Relaxed point defects in NaSiP (P63mc)

Each is one defect in a periodic cell, named by the atoms that it adds and removes. Nearby atoms may have rearranged, and its site needn't be the most stable one. Unless it was free, the lattice is the bulk crystal's, which may come from another functional.

One interstitial P atom (Na18P19Si18, charge -3), relaxed in r2SCAN+rVV10:
55
Lattice="10.5848 0 0 5.2924 9.1667 0 0 0 11.323" pbc="T T T"
Na 7.082 1.956 0.196
Na 8.882 5.136 0.167
Na 12.347 5.061 0.198
Na 5.236 5.158 0.189
Na 14.1 8.145 0.194
Na 10.558 8.161 0.199
P 1.852 1.113 0.942
Si 0.084 0.046 2.281
Si 3.441 0.033 2.329
Si 1.78 2.982 2.392
Si 8.869 3.026 2.422
Si 7.049 6.132 2.422
Si 5.25 3.024 2.458
Si 10.642 6.145 2.54
Si 14.051 6.144 2.578
Si 12.351 9.084 2.582
P 7.067 2.055 3.515
P 5.301 5.076 3.529
P 8.822 5.089 3.5
P 7.039 8.136 3.524
P 3.557 2.017 3.605
P 10.586 2.016 3.553
P 12.352 5.074 3.674
P 10.591 8.147 3.68
P 14.106 8.145 3.684
Na 1.762 1.011 5.656
Na 5.322 1 5.695
Na 8.797 1.002 5.674
Na 3.53 4.102 5.693
Na 7.058 4.071 5.665
Na 10.585 4.096 5.669
Na 5.268 7.118 5.667
Na 8.836 7.122 5.665
Na 12.343 7.128 5.725
Si 12.339 3.112 7.942
Si 15.836 9.142 7.945
Si 8.792 3.062 8.039
Si 10.569 6.119 8.038
Si 14.104 6.132 8.037
Si 8.845 9.133 7.964
Si 5.305 3.059 8.058
Si 7.043 6.089 8.05
Si 12.335 9.154 8.051
P 1.749 1.022 8.917
P 5.284 0.996 9.143
P 8.807 0.998 9.122
P 3.513 4.094 9.116
P 10.577 4.07 9.114
P 5.275 7.138 9.141
P 8.803 7.126 9.141
P 7.048 4.069 9.2
P 12.333 7.118 9.176
Na 10.311 2.177 11.202
Na 3.901 2.278 11.21
Na 7.046 7.856 11.247

One interstitial P atom (Na18P19Si18, charge +2, atomic moments summing to 0.4 μB), relaxed in r2SCAN+rVV10:
55
Lattice="10.5848 0 0 5.2924 9.1667 0 0 0 11.323" pbc="T T T"
Na 8.713 5.15 -0.001
Na 5.252 5.154 0.033
Na 7.001 8.161 0.018
Na 14.1 8.159 0.01
Na 3.491 2.052 0.129
Na 7.169 2.1 0.109
Na 10.53 2.087 0.05
Na 12.267 5.112 0.086
Na 10.581 8.019 0.082
Si 5.319 3.121 2.346
Si 10.5 6.088 2.326
Si 12.356 9.15 2.334
Si 10.545 0.012 2.392
Si 8.827 3.113 2.358
Si 12.285 3.082 2.378
Si 7.01 6.126 2.407
Si 14.092 6.169 2.371
Si 8.789 9.096 2.354
P 3.523 2.037 3.242
P 7.071 2.062 3.395
P 12.302 5.128 3.401
P 10.576 8.11 3.402
P 10.558 2.066 3.47
P 5.241 5.109 3.497
P 8.776 5.118 3.495
P 7.026 8.173 3.497
P 14.077 8.185 3.52
Na 6.116 0.542 5.426
Na 1.683 1.129 5.611
Na 3.347 4.142 5.579
Na 5.274 7.143 5.646
Na 8.839 7.177 5.648
Na 9.027 1.048 5.714
Na 6.982 4.007 5.655
Na 10.502 4.111 5.661
Na 12.43 6.936 5.713
P 4.185 1.752 6.667
Si 6.976 6.164 7.868
Si 8.802 3.017 7.989
Si 10.631 6.096 7.99
Si 12.22 3.16 8.116
Si 3.559 6.085 8.087
Si 5.327 9.164 8.051
Si 12.375 9.129 8.157
Si 3.616 0.315 8.358
Si 5.087 2.866 8.422
P 6.962 4.063 8.929
P 8.803 7.249 8.856
P 5.323 7.124 9.139
P 8.862 1.018 9.156
P 1.696 1.112 9.224
P 10.403 4.155 9.203
P 12.356 7.066 9.194
P 3.408 4.113 9.301
P 5.435 0.935 9.557

Na in place of one Si atom (Na19P18Si17, charge +1), relaxed in r2SCAN+rVV10:
54
Lattice="10.5848 0 0 5.2924 9.1667 0 0 0 11.323" pbc="T T T"
Na 3.553 2.056 0.018
Na 12.332 4.976 0.052
Na 5.31 5.142 0.059
Na 8.83 5.066 0.053
Na 10.557 8.111 0.054
Si 7.073 0.211 2.24
Si 10.641 6.032 2.349
Si 3.453 0.089 2.384
Si 1.72 2.794 2.378
Si 8.909 3.067 2.42
Si 5.267 3.167 2.396
Si 14.054 6.113 2.373
Si 7.119 6.199 2.412
Na 5.082 8.763 2.402
P 12.376 4.872 3.339
P 3.582 2.054 3.53
P 7.045 2.145 3.458
P 8.841 5.121 3.46
P 5.288 5.228 3.506
P 10.545 2.007 3.563
P 11.089 7.952 3.573
P 13.385 7.962 3.691
P 7.388 8.104 3.651
Na 1.758 1.039 5.676
Na 5.322 0.975 5.681
Na 8.791 1.009 5.672
Na 10.571 4.002 5.653
Na 3.559 4.052 5.709
Na 7.062 4.097 5.71
Na 5.332 7.137 5.733
Na 8.925 7.059 5.772
Na 12.33 6.924 6.007
Si 5.284 9.153 8.042
Si 8.843 9.157 8.05
Si 1.778 3.045 8.064
Si 5.296 3.029 8.085
Si 8.803 3.03 8.07
Si 10.563 6.028 8.077
Si 3.562 6.063 8.109
Si 7.048 6.092 8.074
Si 12.337 9.151 8.083
P 1.759 0.984 9.137
P 8.83 7.103 9.133
P 12.32 7.07 9.135
P 5.291 0.992 9.196
P 8.826 0.985 9.17
P 3.532 4.042 9.202
P 10.576 4.021 9.17
P 7.05 4.066 9.179
P 5.297 7.141 9.182
Na 13.885 8.02 11.179
Na 7.239 8.064 11.242
Na 10.567 2.119 11.314
Na 7.062 2.151 11.32

Na in place of one Si atom (Na19P18Si17, charge +3), relaxed in r2SCAN+rVV10:
54
Lattice="10.5848 0 0 5.2924 9.1667 0 0 0 11.323" pbc="T T T"
Na 7.109 2.1 0.021
Na 5.356 5.117 0.036
Na 8.78 5.078 0.033
Na 12.331 5.114 -0.001
Na 10.588 8.143 0.01
Na 3.6 2.048 0.068
Si 7.218 0.092 2.258
Si 10.538 6.09 2.27
Si 3.64 6.219 2.317
Na 15.608 9.052 2.294
Si 5.354 3.11 2.36
Si 8.911 3.103 2.467
Si 7.097 6.15 2.476
Si 8.775 9.12 2.577
Si 1.723 2.932 2.705
P 12.41 5.124 3.166
P 10.798 8.13 3.264
P 3.624 2.034 3.459
P 7.093 2.068 3.462
P 5.297 5.12 3.508
P 8.859 5.136 3.517
P 7.161 8.101 3.645
P 10.562 2.138 3.713
P 13.615 7.918 3.755
Na 1.744 1.003 5.745
Na 5.373 1.027 5.711
Na 8.791 0.992 5.721
Na 3.576 4.106 5.716
Na 7.064 4.081 5.705
Na 10.549 4.13 5.748
Na 5.255 7.135 5.705
Na 8.844 7.102 5.735
Na 12.248 7.069 5.951
Si 3.572 0 8.102
Si 7.059 0.034 8.095
Si 8.791 3.048 8.061
Si 5.296 3.061 8.102
Si 12.369 3.097 8.101
Si 3.549 6.102 8.097
Si 7.035 6.092 8.058
Si 10.562 6.112 8.074
Si 15.857 9.151 8.063
P 1.764 1.02 9.091
P 10.567 4.079 9.118
P 8.805 7.117 9.13
P 12.322 7.123 9.127
P 5.297 1.024 9.207
P 8.841 1.027 9.179
P 3.529 4.079 9.205
P 7.056 4.078 9.187
P 5.304 7.14 9.18
Na 13.959 8.056 11.125
Na 10.522 2.228 11.265
Na 7.19 8.003 11.284

Na in place of one Si atom (Na19P18Si17, charge +2, atomic moments summing to 0.4 μB), loosely relaxed in r2SCAN+rVV10:
54
Lattice="10.5848 0 0 5.2924 9.1667 0 0 0 11.323" pbc="T T T"
Na 7.106 2.1 0.042
Na 8.797 5.085 0.047
Na 12.342 5.074 0.044
Na 10.573 8.15 0.045
Na 3.564 2.052 0.065
Na 5.337 5.122 0.052
Si 7.198 0.076 2.282
Si 10.572 6.08 2.307
Si 3.596 6.199 2.342
Na 15.665 9.025 2.285
Si 5.323 3.095 2.377
Si 1.738 2.922 2.529
Si 8.911 3.086 2.451
Si 7.098 6.183 2.451
Si 3.453 0.017 2.558
P 12.398 5.095 3.284
P 10.743 8.145 3.289
P 3.595 2.068 3.527
P 7.086 2.069 3.46
P 5.304 5.132 3.49
P 8.844 5.128 3.488
P 10.588 2.149 3.658
P 13.661 7.938 3.748
P 7.191 8.097 3.679
Na 1.76 1.025 5.721
Na 5.344 1.03 5.701
Na 8.803 1.008 5.695
Na 3.555 4.102 5.71
Na 7.059 4.084 5.699
Na 10.57 4.113 5.72
Na 5.265 7.135 5.704
Na 8.859 7.094 5.743
Na 12.252 7.064 5.931
Si 15.863 9.16 8.049
Si 3.568 0.009 8.081
Si 7.054 0.029 8.089
Si 8.795 3.047 8.066
Si 1.787 3.082 8.084
Si 5.295 3.062 8.101
Si 3.546 6.095 8.094
Si 7.035 6.096 8.067
Si 10.562 6.097 8.07
P 1.764 1.013 9.111
P 10.574 4.071 9.127
P 8.814 7.122 9.125
P 12.318 7.115 9.128
P 5.296 1.022 9.209
P 8.84 1.017 9.178
P 3.527 4.076 9.209
P 7.056 4.079 9.193
P 5.295 7.149 9.179
Na 13.926 8.038 11.15
Na 10.573 2.221 11.27
Na 7.215 8.044 11.266

Na in place of one P atom (Na19P17Si18, charge +2), relaxed in r2SCAN+rVV10:
54
Lattice="10.5848 0 0 5.2924 9.1667 0 0 0 11.323" pbc="T T T"
Na 5.297 5.155 0.044
Na 10.556 8.166 0.034
Na 10.586 2.033 0.062
Si 5.231 8.424 2.12
Si 1.998 3.203 2.236
Si 8.63 3.249 2.254
Si 3.478 0.004 2.375
Si 7.086 0.005 2.377
Si 5.191 3.066 2.426
Si 10.583 6.133 2.361
Si 7.089 6.059 2.47
Si 3.661 6.252 2.525
P 12.372 5.106 3.44
P 7.142 2.055 3.479
P 7.014 8.155 3.527
P 10.576 8.183 3.465
P 3.407 2.006 3.569
P 5.325 5.065 3.588
P 8.89 5.083 3.554
P 14.119 8.31 3.649
Na 10.597 1.595 3.686
Na 5.295 1.036 5.717
Na 3.525 4.096 5.727
Na 8.83 7.141 5.718
Na 12.321 7.12 5.715
Na 7.072 4.091 5.75
Na 10.602 4.232 5.83
Na 5.302 7.151 5.76
Na 1.962 0.947 5.945
Na 8.608 0.984 5.953
Si 7.071 6.13 8.037
Si 14.106 6.13 8.028
Si 7.026 0.002 8.111
Si 10.585 0.032 8.069
Si 5.295 3.053 8.057
Si 8.827 3.078 8.084
Si 12.354 3.078 8.08
Si 10.585 6.128 8.081
Si 8.856 9.162 8.114
P 3.538 4.106 9.139
P 7.047 4.098 9.139
P 5.292 7.138 9.112
P 1.764 1.036 9.155
P 5.292 1.038 9.2
P 8.818 1.041 9.158
P 10.589 4.079 9.161
P 8.824 7.126 9.167
P 12.346 7.123 9.158
Na 7.11 8.12 11.231
Na 14.024 8.151 11.189
Na 3.547 2.054 11.269
Na 7.007 2.06 11.313
Na 8.82 5.139 11.27
Na 12.346 5.15 11.3

Na in place of one P atom (Na19P17Si18, charge -2), loosely relaxed in r2SCAN+rVV10:
54
Lattice="10.5848 0 0 5.2924 9.1667 0 0 0 11.323" pbc="T T T"
Na 7.136 8.078 0.022
Na 14.135 8.064 0.02
Na 3.547 2.066 0.135
Na 12.44 5.091 0.132
Na 10.565 2.055 0.236
Na 5.406 5.085 0.245
Na 10.601 8.148 0.182
Si 7.972 3.588 2.009
Si 5.365 8.735 2.151
Si 7.101 0.026 2.447
Si 1.865 3.136 2.414
Si 3.507 0.019 2.512
Si 5.32 3.046 2.455
Si 7.137 6.094 2.463
Si 10.619 6.067 2.495
Si 14.113 6.197 2.46
Na 9.987 2.123 3.248
P 7.109 2.047 3.545
P 5.304 5.125 3.474
P 10.62 8.153 3.528
P 14.184 8.218 3.522
P 3.492 2.036 3.587
P 8.92 5.005 3.568
P 12.372 5.11 3.589
P 7.052 8.186 3.572
Na 7.089 4.068 5.648
Na 8.835 7.127 5.635
Na 1.811 1.011 5.7
Na 5.273 1.023 5.659
Na 3.563 4.064 5.66
Na 5.314 7.128 5.661
Na 12.376 7.12 5.668
Na 8.685 0.907 5.849
Na 10.667 4.17 5.777
Si 3.545 0.004 8.041
Si 5.328 3.05 8.026
Si 3.533 6.102 8.039
Si 7.09 6.095 8.006
Si 1.802 3.036 8.065
Si 8.847 3.032 8.06
Si 10.612 6.115 8.064
Si 12.343 9.146 8.094
Si 5.315 9.157 8.056
P 7.079 4.076 9.134
P 5.322 7.089 9.116
P 8.835 7.129 9.132
P 1.781 1.001 9.175
P 5.281 1.017 9.17
P 8.846 0.995 9.171
P 3.565 4.062 9.155
P 10.617 4.054 9.161
P 12.359 7.107 9.193
Na 7.014 1.945 11.28
Na 8.943 5.197 11.284

Na in place of one P atom (Na19P17Si18, charge +1, atomic moments summing to 0.4 μB), relaxed in r2SCAN+rVV10:
54
Lattice="10.5848 0 0 5.2924 9.1667 0 0 0 11.323" pbc="T T T"
Na 3.553 2.059 0.002
Na 12.356 5.149 0.015
Na 10.58 2.018 0.118
Na 5.325 5.182 0.111
Na 10.577 8.155 0.072
Si 5.292 8.34 2.092
Si 8.539 3.312 2.22
Si 1.993 3.234 2.296
Si 3.484 0.018 2.407
Si 7.083 0.025 2.376
Si 5.235 3.058 2.434
Si 10.597 6.107 2.418
Si 7.119 6.105 2.483
Si 14.168 6.214 2.454
Na 10.512 1.598 3.473
P 7.137 2.061 3.491
P 5.312 5.101 3.527
P 10.587 8.189 3.474
P 3.431 2.018 3.573
P 8.898 5.076 3.588
P 12.328 5.085 3.552
P 7.042 8.175 3.561
P 14.121 8.268 3.575
Na 5.293 1.043 5.697
Na 3.538 4.1 5.713
Na 7.069 4.101 5.713
Na 5.292 7.149 5.721
Na 8.845 7.134 5.709
Na 12.324 7.127 5.709
Na 10.609 4.185 5.822
Na 1.934 0.951 5.895
Na 8.626 0.97 5.917
Si 5.292 3.058 8.05
Si 7.071 6.132 8.026
Si 14.113 6.128 8.032
Si 3.554 0.002 8.1
Si 7.026 0.002 8.105
Si 10.584 0.033 8.07
Si 8.824 3.072 8.079
Si 12.358 3.074 8.076
Si 10.589 6.12 8.075
P 3.539 4.102 9.149
P 7.043 4.103 9.135
P 5.298 7.136 9.118
P 1.764 1.036 9.166
P 5.285 1.039 9.195
P 8.812 1.036 9.167
P 10.588 4.074 9.17
P 8.826 7.127 9.161
P 12.347 7.122 9.161
Na 14.024 8.139 11.226
Na 6.993 2.069 11.321
Na 8.823 5.155 11.293
Na 7.156 8.125 11.252

Na in place of one P atom (Na19P17Si18, charge -1, atomic moments summing to 0.4 μB), relaxed in r2SCAN+rVV10:
54
Lattice="10.5848 0 0 5.2924 9.1667 0 0 0 11.323" pbc="T T T"
Na 7.142 8.086 0.012
Na 14.134 8.067 0.014
Na 3.556 2.059 0.124
Na 12.435 5.093 0.118
Na 10.549 2.044 0.215
Na 5.434 5.103 0.227
Na 10.601 8.145 0.169
Si 7.984 3.582 2.015
Si 5.373 8.714 2.174
Si 7.099 0.024 2.43
Si 1.886 3.125 2.41
Si 5.341 3.06 2.447
Si 3.513 0.023 2.496
Si 7.133 6.106 2.473
Si 10.613 6.061 2.468
Si 14.117 6.184 2.455
Na 9.983 2.119 3.271
P 7.109 2.044 3.54
P 5.305 5.128 3.486
P 10.617 8.144 3.51
P 14.18 8.233 3.526
P 3.497 2.037 3.584
P 8.912 5.022 3.568
P 12.356 5.09 3.573
P 7.07 8.194 3.594
Na 8.834 7.125 5.649
Na 1.817 1.008 5.714
Na 5.266 1.012 5.665
Na 3.564 4.069 5.664
Na 7.087 4.073 5.652
Na 5.319 7.126 5.67
Na 12.373 7.112 5.667
Na 10.654 4.184 5.784
Na 8.677 0.904 5.865
Si 5.321 3.045 8.035
Si 3.537 6.101 8.042
Si 7.092 6.097 8.008
Si 3.535 0.002 8.054
Si 1.798 3.043 8.064
Si 8.852 3.035 8.065
Si 10.611 6.111 8.072
Si 12.339 9.136 8.099
Si 5.314 9.163 8.059
P 7.076 4.076 9.132
P 5.324 7.098 9.118
P 8.835 7.128 9.139
P 1.771 1.013 9.175
P 5.283 1.014 9.168
P 8.836 0.996 9.17
P 3.566 4.065 9.153
P 10.614 4.054 9.164
P 12.365 7.103 9.193
Na 7.013 1.951 11.274
Na 8.931 5.194 11.277

Si in place of one Na atom (Na17P18Si19, charge +1), relaxed in r2SCAN+rVV10:
54
Lattice="10.5848 0 0 5.2924 9.1667 0 0 0 11.323" pbc="T T T"
Si 10.584 2.007 0.642
Si 5.303 3.094 2.295
Si 3.567 6.077 2.299
Si 7.018 6.083 2.308
Si 10.582 6.143 2.315
Si 8.852 9.129 2.318
Si 12.322 9.15 2.315
Si 8.95 2.973 2.527
Si 12.22 2.98 2.521
Si 10.584 0.162 2.558
P 3.533 2.022 3.376
P 7.064 2.023 3.406
P 8.828 5.103 3.41
P 12.343 5.096 3.394
P 7.075 8.141 3.416
P 14.104 8.15 3.397
P 5.293 5.085 3.47
P 10.594 8.149 3.468
P 10.587 2.06 3.845
Na 5.29 1.015 5.724
Na 3.514 4.064 5.707
Na 7.071 4.07 5.717
Na 5.298 7.129 5.716
Na 8.832 7.148 5.72
Na 12.346 7.145 5.718
Na 1.813 0.992 5.806
Na 8.779 0.996 5.824
Na 10.587 4.146 5.823
Si 0.009 0.01 8.11
Si 3.518 0.021 8.059
Si 7.06 0.01 8.061
Si 1.761 3.044 8.108
Si 5.291 3.066 8.057
Si 8.828 3.056 8.105
Si 3.531 6.112 8.055
Si 7.061 6.115 8.052
Si 10.592 6.126 8.051
P 5.29 1.027 9.137
P 8.821 7.138 9.132
P 12.351 7.136 9.137
P 1.766 1.014 9.209
P 8.823 1.017 9.192
P 3.526 4.077 9.158
P 7.052 4.081 9.157
P 10.583 4.099 9.172
P 5.293 7.126 9.157
Na 3.514 2.01 11.322
Na 7.077 2.013 11.311
Na 5.292 5.084 11.272
Na 8.848 5.079 11.31
Na 12.312 5.075 11.31
Na 10.583 8.14 11.271
Na 7.066 8.161 11.319
Na 14.105 8.167 11.318

Si in place of one Na atom (Na17P18Si19, charge +3), relaxed in r2SCAN+rVV10:
54
Lattice="10.5848 0 0 5.2924 9.1667 0 0 0 11.323" pbc="T T T"
Si 10.561 2.079 1.015
Si 5.291 3.123 2.272
Si 6.995 6.049 2.272
Si 3.601 6.091 2.273
Si 10.57 6.157 2.278
Si 8.848 9.139 2.265
Si 12.351 9.165 2.271
Si 10.589 0.192 2.716
Si 8.988 2.978 2.738
Si 12.202 2.979 2.702
P 3.54 2.008 3.362
P 7.054 2.024 3.383
P 12.341 5.136 3.354
P 8.826 5.15 3.415
P 7.09 8.122 3.366
P 10.605 8.171 3.408
P 14.1 8.161 3.399
P 5.289 5.087 3.476
P 10.61 2.039 4.061
Na 5.316 1.002 5.706
Na 3.536 4.078 5.685
Na 7.033 4.081 5.699
Na 5.286 7.102 5.71
Na 8.849 7.142 5.708
Na 12.336 7.153 5.707
Na 1.915 0.934 5.837
Na 8.702 0.946 5.84
Na 10.591 4.236 5.846
Si 5.295 3.045 8.044
Si 7.071 6.104 8.024
Si 14.085 6.096 8.038
Si 8.879 9.135 8.049
Si 1.791 3.057 8.07
Si 8.783 3.059 8.082
Si 10.58 6.154 8.085
Si 5.294 9.15 8.086
Si 12.332 9.146 8.061
P 1.776 1.009 9.065
P 8.828 1.022 9.099
P 3.533 4.067 9.149
P 10.58 4.05 9.063
P 5.285 7.1 9.105
P 5.3 1.023 9.154
P 7.038 4.085 9.152
P 8.799 7.125 9.161
P 12.354 7.123 9.167
Na 5.282 5.085 11.245
Na 3.498 1.995 11.275
Na 7.078 2.018 11.28
Na 8.839 5.086 11.27
Na 12.302 5.075 11.284
Na 7.055 8.165 11.271
Na 10.58 8.154 11.266
Na 14.095 8.184 11.265

Si in place of one Na atom (Na17P18Si19, charge -1), loosely relaxed in r2SCAN+rVV10:
54
Lattice="10.5848 0 0 5.2924 9.1667 0 0 0 11.323" pbc="T T T"
Na 3.425 2.006 0.043
Na 7.102 2.008 0.03
Na 5.31 5.1 0.069
Na 8.776 5.202 0.066
Na 12.386 5.264 0.062
Na 10.565 8.191 0.059
Na 6.946 8.303 0.059
Na 14.166 8.253 0.087
Si 10.646 2.83 0.446
Si 8.741 3.058 2.262
Si 12.214 3.087 2.28
Si 10.548 6.164 2.342
Si 5.275 3.044 2.397
Si 7.029 6.138 2.403
Si 14.085 6.124 2.41
Si 5.259 9.063 2.404
Si 8.819 9.147 2.43
Si 7.015 0.014 2.493
P 10.495 2.015 3.348
P 3.462 2.083 3.415
P 8.823 5.064 3.414
P 12.291 5.082 3.423
P 5.27 5.098 3.489
P 7.064 8.151 3.548
P 6.951 2.048 3.58
P 10.565 8.139 3.571
P 14.067 8.113 3.571
Na 1.778 1.005 5.672
Na 5.267 0.996 5.694
Na 8.803 0.992 5.703
Na 10.596 4.024 5.677
Na 3.551 4.058 5.664
Na 7.08 4.059 5.695
Na 5.304 7.111 5.717
Na 8.849 7.072 5.696
Na 12.334 7.079 5.725
Si 7.11 6.069 8.045
Si 8.89 9.115 7.974
Si 12.377 9.123 8.007
Si 1.821 2.994 8.08
Si 5.337 3.04 8.055
Si 8.901 2.984 8.146
Si 10.635 5.987 8.146
Si 3.559 6.062 8.053
Si 5.326 9.141 8.062
P 1.854 0.929 9.115
P 5.327 0.98 9.111
P 5.332 7.081 9.131
P 8.859 7.107 9.142
P 12.385 7.105 9.149
P 8.832 0.931 9.179
P 3.572 4.034 9.173
P 7.107 4.048 9.169
P 10.679 3.925 9.307

Si in place of one Na atom (Na17P18Si19, charge +2, atomic moments summing to 0.4 μB), relaxed in r2SCAN+rVV10:
54
Lattice="10.5848 0 0 5.2924 9.1667 0 0 0 11.323" pbc="T T T"
Si 10.567 2.044 0.862
Si 5.299 3.112 2.276
Si 3.589 6.081 2.278
Si 7.002 6.065 2.28
Si 10.577 6.158 2.291
Si 8.856 9.134 2.284
Si 12.335 9.157 2.284
Si 12.201 2.971 2.624
Si 10.588 0.191 2.656
Si 8.984 2.967 2.65
P 3.537 2.016 3.359
P 7.061 2.021 3.386
P 8.827 5.129 3.398
P 12.342 5.116 3.361
P 7.085 8.131 3.38
P 10.601 8.163 3.437
P 14.103 8.156 3.387
P 5.292 5.085 3.471
P 10.603 2.052 3.981
Na 5.303 1.011 5.721
Na 3.52 4.067 5.701
Na 7.053 4.075 5.708
Na 5.293 7.117 5.715
Na 8.836 7.142 5.718
Na 12.345 7.148 5.716
Na 1.87 0.956 5.83
Na 8.736 0.969 5.839
Na 10.584 4.193 5.843
Si 7.061 6.108 8.04
Si 1.776 3.047 8.084
Si 5.293 3.055 8.053
Si 8.804 3.055 8.089
Si 10.588 6.13 8.068
Si 14.103 6.107 8.051
Si 5.3 9.163 8.089
Si 8.838 9.165 8.056
Si 12.343 9.161 8.066
P 1.768 1.013 9.146
P 5.291 1.025 9.144
P 8.827 1.019 9.147
P 10.581 4.067 9.122
P 5.288 7.117 9.136
P 8.811 7.13 9.137
P 3.528 4.071 9.153
P 7.046 4.081 9.155
P 12.35 7.127 9.151
Na 3.511 2.006 11.298
Na 7.07 2.011 11.286
Na 5.29 5.087 11.254
Na 8.843 5.09 11.28
Na 12.309 5.08 11.295
Na 7.068 8.168 11.288
Na 10.577 8.151 11.261
Na 14.096 8.174 11.287

Si in place of one P atom (Na18P17Si19, charge +1), loosely relaxed in r2SCAN+rVV10:
54
Lattice="10.5848 0 0 5.2924 9.1667 0 0 0 11.323" pbc="T T T"
Na 3.564 2.047 0.015
Na 7.023 2.053 0.042
Na 10.588 2.067 0.036
Na 8.793 5.117 0.018
Na 12.373 5.129 0.022
Na 14.084 8.139 0.047
Na 5.273 5.068 0.065
Na 7.075 8.12 0.057
Na 10.595 8.165 0.052
Si 3.539 0.019 2.384
Si 7.086 0.025 2.421
Si 5.282 3.017 2.439
Si 1.909 3.144 2.366
Si 7.062 6.077 2.362
Si 10.584 6.118 2.381
Si 14.104 6.144 2.413
Si 8.687 3.157 2.466
Si 5.29 9.071 2.595
Si 10.6 2.097 3.141
P 3.534 2.021 3.538
P 5.289 5.091 3.48
P 12.351 5.136 3.497
P 8.812 5.163 3.517
P 7.106 8.09 3.473
P 10.598 8.165 3.474
P 7.029 2.048 3.563
P 14.088 8.123 3.583
Na 1.797 0.999 5.704
Na 5.292 1.023 5.741
Na 8.789 1.009 5.719
Na 3.531 4.091 5.708
Na 7.052 4.102 5.717
Na 10.591 4.157 5.715
Na 5.307 7.104 5.722
Na 12.339 7.146 5.749
Na 8.834 7.158 5.743
Si 0.007 0.005 8.078
Si 3.535 0.007 8.078
Si 7.054 0.009 8.069
Si 5.287 3.064 8.05
Si 8.824 3.076 8.071
Si 12.345 3.065 8.072
Si 7.064 6.122 8.063
Si 10.588 6.143 8.081
Si 14.109 6.115 8.063
P 8.826 1.033 9.149
P 1.758 1.023 9.163
P 5.294 1.032 9.166
P 3.526 4.078 9.159
P 7.046 4.081 9.151
P 10.581 4.091 9.155
P 5.29 7.13 9.158
P 8.815 7.141 9.177
P 12.353 7.145 9.175

P in place of one Na atom (Na17P19Si18, charge +2), relaxed in r2SCAN+rVV10:
54
Lattice="10.5848 0 0 5.2924 9.1667 0 0 0 11.323" pbc="T T T"
P 10.58 1.98 1.105
Si 5.307 3.128 2.228
Si 3.6 6.069 2.235
Si 6.975 6.07 2.241
Si 12.331 9.155 2.248
Si 10.574 6.172 2.254
Si 8.857 9.117 2.258
Si 10.587 0.286 2.817
Si 9.068 2.91 2.775
Si 12.12 2.912 2.753
P 3.528 2.008 3.309
P 8.827 5.119 3.345
P 12.326 5.1 3.316
P 7.076 2.015 3.354
P 7.087 8.136 3.375
P 10.605 8.165 3.423
P 14.099 8.164 3.356
P 5.287 5.082 3.454
P 10.602 2.074 4.248
Na 5.297 0.999 5.715
Na 3.507 4.062 5.707
Na 7.06 4.07 5.717
Na 5.295 7.108 5.721
Na 8.842 7.146 5.717
Na 12.335 7.15 5.714
Na 1.901 0.931 5.89
Na 8.701 0.947 5.897
Na 10.582 4.246 5.9
Si 3.545 -0.001 8.04
Si 5.286 3.061 8.041
Si 3.529 6.111 8.04
Si 7.055 6.112 8.033
Si 12.336 9.165 8.043
Si 1.768 3.057 8.076
Si 8.813 3.073 8.065
Si 10.592 6.131 8.05
Si 5.305 9.154 8.063
P 1.777 1.006 9.136
P 5.29 1.026 9.123
P 8.82 1.016 9.114
P 3.524 4.076 9.143
P 7.049 4.076 9.135
P 10.58 4.091 9.138
P 5.289 7.128 9.136
P 8.816 7.131 9.115
P 12.353 7.134 9.123
Na 7.089 2.003 11.229
Na 5.29 5.094 11.205
Na 8.847 5.101 11.245
Na 10.581 8.148 11.21
Na 7.074 8.174 11.245
Na 14.103 8.19 11.243
Na 3.501 1.999 11.257
Na 12.303 5.092 11.253

P in place of one Na atom (Na17P19Si18, charge -2), loosely relaxed in r2SCAN+rVV10:
54
Lattice="10.5848 0 0 5.2924 9.1667 0 0 0 11.323" pbc="T T T"
Na 5.191 5.155 0.036
Na 3.411 1.99 0.056
Na 11.95 4.647 0.088
Na 10.673 8.094 0.059
Na 7.023 8.266 0.071
Na 14.321 8.672 0.111
P 9.499 2.712 0.565
Si 5.355 3.031 2.413
Si 3.54 6.096 2.356
Si 7.107 6.097 2.43
Si 10.588 6.075 2.387
Si 12.387 9.146 2.412
Si 1.851 2.927 2.451
Si 5.42 9.119 2.485
Si 8.887 9.139 2.47
Si 9.016 2.944 2.585
P 7.111 2.006 3.523
P 8.871 5.045 3.54
P 5.314 5.091 3.487
P 12.374 5.052 3.459
P 10.65 8.093 3.526
P 14.16 8.115 3.502
P 3.663 2.006 3.59
P 7.176 8.083 3.613
P 10.76 1.928 3.699
Na 5.319 0.978 5.711
Na 8.834 0.989 5.711
Na 3.516 4.062 5.674
Na 7.034 4.064 5.692
Na 10.611 4.062 5.714
Na 5.311 7.128 5.69
Na 8.873 7.108 5.712
Na 12.37 7.105 5.657
Na 1.847 0.976 5.758
Si 3.488 0.016 8.015
Si 5.234 3.068 8.019
Si 8.763 3.06 7.999
Si 12.334 3.05 8.008
Si 7.024 6.13 8.008
Si 10.579 6.147 7.957
Si 12.31 9.126 7.956
Si 15.857 9.165 8.008
Si 14.09 6.104 8.053
P 8.758 0.997 9.037
P 10.544 4.104 9.012
P 1.725 1.023 9.133
P 5.269 1.006 9.093
P 6.996 4.094 9.098
P 5.266 7.144 9.133
P 8.803 7.14 9.094
P 12.317 7.126 9.124
P 3.481 4.066 9.154
Na 6.94 2.083 11.295
Na 8.688 5.209 11.293
